Relaxed structures from a DFT study of the asymmetric 61.9° grain boundary (1 -5 5)/(-7 -1 1) (Σ17) in A15 Mo3Al

They can include metastable forms and reference structures, such as a clean host or a free molecule. Learned potentials proposed many of the starting structures, and made any amorphous part.

A form of the boundary (90 Al and 270 Mo atoms), relaxed in r2SCAN:
360
Lattice="6.9949 0 0.0072 3.4975 24.9768 -0.0007 0.2712 -9.4901 31.5011" pbc="T T T"
Al 1.749 12.488 0
Mo 6.059 17.483 0.01
Mo 7.029 1.221 0.149
Mo 7.779 19.931 0.302
Mo 7.06 3.682 0.416
Mo 2.65 9.926 0.385
Al 5.213 14.917 0.502
Mo 6.059 22.405 0.562
Mo 7.071 6.148 0.705
Mo 4.365 -0.099 0.885
Mo 4.38 12.353 0.865
Al 8.697 17.355 0.892
Mo 7.05 8.597 1.045
Mo 2.686 2.319 1.18
Al 5.116 19.816 1.185
Mo 4.448 4.785 1.418
Mo 2.6 14.786 1.364
Al 8.651 22.303 1.401
Mo 7.004 11.025 1.506
Al 1.741 -0.229 1.726
Mo 2.687 7.249 1.704
Mo 4.339 17.222 1.763
Al 5.319 2.215 2.032
Mo 7.012 13.453 1.986
Mo 4.413 9.694 2.102
Mo 9.514 19.699 2.096
Mo 4.248 22.203 2.239
Al 1.829 4.66 2.265
Mo 6.947 15.862 2.449
Mo 6.12 -0.36 2.624
Al 5.316 7.125 2.576
Mo 2.651 12.121 2.607
Mo 6.871 18.315 2.692
Mo 0.924 2.109 2.932
Mo 6.897 20.831 2.921
Al 1.796 9.558 2.978
Mo 6.241 4.556 3.127
Mo 4.376 14.591 3.152
Mo 6.933 23.314 3.323
Mo 7.96 6.983 3.418
Al 5.256 12.016 3.476
Mo 2.578 16.977 3.49
Mo 3.525 0.778 3.628
Mo 6.145 9.436 3.817
Mo 4.215 19.361 3.811
Mo 3.563 3.205 3.87
Al 8.789 14.377 3.994
Mo 9.399 21.911 3.966
Mo 3.586 5.64 4.097
Mo 7.866 11.821 4.304
Mo 0.952 -0.524 4.368
Mo 3.563 8.082 4.476
Al 5.295 16.936 4.564
Al 5.083 21.66 4.596
Mo 6.133 1.879 4.668
Al 8.158 19.347 4.732
Mo 1.039 4.312 4.898
Mo 3.535 10.516 4.922
Mo 6.205 14.218 4.886
Mo 6.251 6.775 5.141
Al 5.237 -0.729 5.176
Mo 7.94 16.559 5.3
Mo 7.871 9.092 5.515
Al 1.856 1.907 5.555
Al 5.362 4.29 5.575
Mo 3.59 12.948 5.558
Mo 7.329 21.879 5.936
Al 1.86 6.579 5.95
Mo 3.553 15.391 6.04
Mo 3.128 18.012 5.99
Mo 6.083 11.513 6.109
Mo 9.788 20.797 6.276
Al 5.264 9.033 6.382
Mo 2.736 -0.507 6.49
Mo 4.237 22.941 6.565
Mo 4.394 1.5 6.734
Mo 4.463 6.517 6.748
Al 8.746 11.323 6.72
Mo 8.131 13.933 6.71
Al 7.055 0.477 6.823
Mo 3.089 4.157 6.947
Mo 5.342 20.155 6.857
Mo 2.653 8.818 7.163
Mo 6.4 15.783 7.207
Mo 6.353 2.921 7.438
Mo 7.44 18.47 7.381
Mo 5.35 -1.434 7.702
Mo 7.634 4.951 7.679
Mo 5.363 13.341 7.699
Mo 4.807 17.539 7.76
Mo 7.08 7.525 7.88
Mo 3.992 10.923 8.153
Mo 1.837 2.041 8.295
Mo 8.983 16.481 8.342
Al 9.897 19.173 8.36
Al 2.587 6.491 8.472
Mo 7.996 20.878 8.478
Mo 6.487 10.04 8.567
Mo 2.742 -2.448 8.698
Al 3.654 21.653 8.708
Al 4.593 8.235 8.773
Mo 5.223 5.455 9.013
Mo 2.844 13.56 8.958
Mo 1.001 -0.737 9.07
Al 3.608 0.14 9.106
Mo 7.997 11.89 9.059
Mo 6.202 0.969 9.395
Al 7.235 14.442 9.391
Mo 5.489 19.74 9.372
Mo 4.561 15.262 9.508
Mo 4.445 2.712 9.637
Mo 1.968 8.97 9.67
Al 7.081 3.531 9.956
Mo 6.35 16.978 9.953
Mo 5.35 -1.814 10.107
Mo 2.698 4.361 10.062
Mo 5.422 12.427 10.205
Al 3.711 17.753 10.272
Mo 8.043 18.66 10.356
Mo 7.942 6.109 10.465
Mo 1.869 1.591 10.746
Al 3.617 6.942 10.779
Mo 6.271 7.84 10.768
Mo 9.781 20.36 10.847
Mo 8.936 15.851 10.933
Mo 4.536 9.613 11.028
Al 7.138 21.23 11.001
Mo 1.031 -2.89 11.181
Al 7.16 10.436 11.203
Mo 2.815 11.324 11.229
Mo 2.759 -1.174 11.464
Mo 5.362 5.01 11.464
Al 7.12 -0.333 11.646
Mo 8.054 13.03 11.639
Al 3.664 13.878 11.735
Mo 4.489 0.518 11.805
Mo 5.433 19.245 11.804
Mo 6.29 14.724 12
Mo 1.88 8.487 12.102
Mo 6.237 2.213 12.172
Al 3.62 3.071 12.317
Mo 4.55 16.417 12.405
Mo 5.392 -2.282 12.536
Mo 7.992 3.917 12.527
Al 7.185 17.274 12.578
Mo 5.414 11.939 12.685
Mo 9.785 18.142 12.797
Mo 2.743 5.624 12.895
Al 7.124 6.498 13.038
Mo 1.873 1.133 13.216
Mo 4.517 7.373 13.213
Mo 8.03 19.858 13.177
Mo 8.928 15.323 13.393
Al 3.662 20.717 13.383
Mo 6.271 9.101 13.468
Mo 2.776 -3.389 13.552
Al 3.652 9.971 13.594
Mo 8.037 10.824 13.768
Mo 1.02 -1.671 13.901
Mo 5.369 4.535 13.911
Al 3.629 -0.812 14.072
Mo 2.797 12.535 14.081
Mo 5.416 18.744 14.177
Mo 6.252 0.036 14.25
Al 7.164 13.381 14.263
Mo 4.543 14.228 14.427
Mo 1.906 7.984 14.536
Mo 4.501 1.745 14.609
Al 7.126 2.59 14.797
Mo 6.29 15.934 14.818
Mo 5.394 -2.773 14.92
Mo 2.756 3.438 14.959
Al 3.658 16.781 15.008
Mo 5.413 11.431 15.144
Mo 8.029 17.644 15.187
Mo 8.006 5.157 15.294
Al 3.643 6.011 15.468
Mo 6.27 6.872 15.607
Mo 9.774 19.358 15.562
Mo 1.884 0.649 15.656
Al 7.147 20.229 15.749
Mo 0.99 -3.871 15.946
Mo 4.493 8.615 15.9
Mo 8.879 14.838 15.852
Al 7.121 9.476 16.04
Mo 2.758 10.33 16.213
Mo 2.734 -2.158 16.321
Mo 5.351 4.056 16.364
Al 7.106 -1.294 16.499
Mo 8.007 12.048 16.548
Mo 5.37 18.26 16.588
Mo 4.473 -0.447 16.69
Al 3.637 12.897 16.71
Mo 6.263 13.742 16.898
Mo 8.858 7.502 16.972
Mo 6.221 1.258 17.081
Al 3.599 2.106 17.245
Mo 5.347 -3.257 17.33
Mo 4.511 15.451 17.257
Mo 7.966 2.951 17.427
Al 7.135 16.298 17.435
Mo 5.395 10.952 17.597
Mo 9.743 17.158 17.606
Mo 2.727 4.663 17.74
Al 7.112 5.516 17.914
Mo 4.493 6.386 18.04
Mo 7.988 18.875 17.956
Al 7.102 -5.231 18.125
Mo 1.836 0.164 18.115
Mo 2.733 -4.371 18.331
Mo 6.247 8.114 18.294
Mo 8.89 14.354 18.292
Al 3.639 8.988 18.47
Mo 8.02 9.862 18.613
Mo 0.979 -2.655 18.711
Mo 5.349 3.547 18.822
Al 3.579 -1.788 18.93
Mo 2.772 11.57 18.981
Mo 5.372 17.769 18.972
Mo 6.214 -0.93 19.102
Al 7.143 12.416 19.19
Mo 4.527 13.274 19.336
Mo 8.884 7 19.406
Mo 4.474 0.762 19.508
Mo 5.33 -3.758 19.703
Mo 6.274 14.969 19.702
Al 7.099 1.608 19.772
Mo 2.71 2.457 19.868
Al 3.643 15.82 19.862
Mo 5.401 10.477 20.043
Mo 8.004 16.661 20.044
Mo 7.948 4.163 20.279
Al 3.604 5.051 20.305
Mo 9.733 18.377 20.327
Al 3.626 -5.743 20.507
Mo 6.228 5.874 20.48
Mo 1.827 -0.365 20.575
Mo 0.983 -4.873 20.661
Mo 4.493 7.646 20.74
Al 7.147 8.545 20.728
Mo 8.895 13.896 20.762
Mo 2.821 9.378 21.042
Mo 2.72 -3.173 21.152
Al 7.052 -2.266 21.235
Mo 5.341 3.06 21.302
Mo 8.066 11.126 21.446
Mo 5.414 17.301 21.401
Mo 4.414 -1.492 21.555
Al 3.682 11.955 21.552
Mo 8.796 6.517 21.838
Mo 6.319 12.775 21.871
Mo 6.202 0.224 21.999
Mo 5.275 -4.253 22.135
Al 3.528 1.045 22.117
Mo 4.561 14.518 22.112
Mo 2.766 3.597 22.449
Al 7.156 15.347 22.402
Mo 9.762 16.224 22.437
Mo 7.919 1.926 22.55
Mo 5.541 10.031 22.494
Al 6.17 7.251 22.735
Al 7.109 -6.166 22.799
Mo 8.022 17.935 22.81
Mo 4.277 5.447 22.941
Mo 2.767 -5.391 23.03
Al 8.177 8.996 23.036
Al 0.866 -3.687 23.148
Mo 1.781 -0.995 23.166
Mo 8.927 13.445 23.212
Mo 6.772 4.564 23.355
Mo 3.684 7.962 23.628
Mo 5.956 -2.052 23.748
Mo 5.401 2.146 23.808
Mo 3.13 10.536 23.829
Mo 5.413 16.921 23.805
Mo 3.324 -2.983 24.126
Mo 4.41 12.566 24.069
Mo 4.363 -0.296 24.301
Mo 8.11 6.668 24.345
Mo 7.675 11.33 24.56
Mo 5.422 -4.668 24.651
Al 3.709 15.009 24.685
Mo 2.633 1.554 24.798
Al 2.018 4.164 24.788
Mo 6.301 8.97 24.76
Mo 6.37 13.987 24.774
Mo 6.527 -7.454 24.942
Mo 8.028 15.994 25.017
Al 5.499 6.454 25.126
Mo 0.976 -5.31 25.231
Mo 4.68 3.974 25.399
Mo 7.635 -2.525 25.518
Mo 7.211 0.096 25.468
Mo 3.435 -6.392 25.571
Al 8.903 8.908 25.557
Mo 7.174 2.539 25.949
Al 5.401 11.197 25.932
Mo 2.892 6.395 25.992
Al 8.908 13.58 25.952
Mo 2.824 -1.072 26.207
Al 5.526 16.215 26.332
Mo 4.513 8.712 26.367
Mo 4.559 1.269 26.621
Mo 7.228 4.971 26.586
Mo 9.725 11.175 26.61
Al 2.606 -3.86 26.775
Mo 4.63 13.608 26.84
Al 5.68 -6.174 26.912
Al 5.469 -1.449 26.943
Mo 7.2 7.405 27.031
Mo 9.812 16.011 27.14
Mo 2.897 3.666 27.204
Mo 7.178 9.847 27.41
Mo 1.365 -6.425 27.542
Al 1.975 1.11 27.513
Mo 7.201 12.282 27.638
Mo 6.548 -3.875 27.696
Mo 4.618 6.051 27.691
Mo 7.239 14.709 27.88
Mo 8.185 -1.49 28.018
Al 5.508 3.471 28.031
Mo 2.804 8.504 28.09
Mo 3.831 -7.827 28.185
Mo 6.388 0.896 28.356
Mo 4.522 10.93 28.381
Al 8.967 5.929 28.529
Mo 3.867 -5.344 28.586
Mo 9.84 13.378 28.576
Mo 3.892 -2.828 28.815
Mo 8.112 3.366 28.901
Al 5.448 8.361 28.932
Mo 4.644 15.847 28.884
Mo 3.817 -0.375 29.059
Al 8.934 10.827 29.243
Mo 6.516 -6.716 29.268
Mo 1.25 -4.212 29.412
Mo 6.35 5.792 29.405
Mo 3.752 2.034 29.521
Al 5.445 13.272 29.475
Mo 6.424 -1.736 29.745
Mo 8.076 8.238 29.804
Al 9.023 15.715 29.782
Mo 3.759 4.462 30.002
Al 2.113 -6.816 30.107
Mo 8.164 0.701 30.144
Mo 6.316 10.702 30.09
Al 5.647 -4.329 30.323
Mo 8.078 13.168 30.328
Mo 3.714 6.889 30.463
Al 2.067 -1.869 30.615
Mo 6.384 3.134 30.643
Mo 6.398 15.586 30.622
Mo 3.692 9.338 30.802
Mo 4.705 -6.918 30.946
Al 5.551 0.57 31.006
Mo 8.113 5.561 31.123
Mo 3.704 11.805 31.091
Mo 2.985 -4.444 31.205
Mo 3.734 14.265 31.358
Mo 4.705 -1.996 31.497
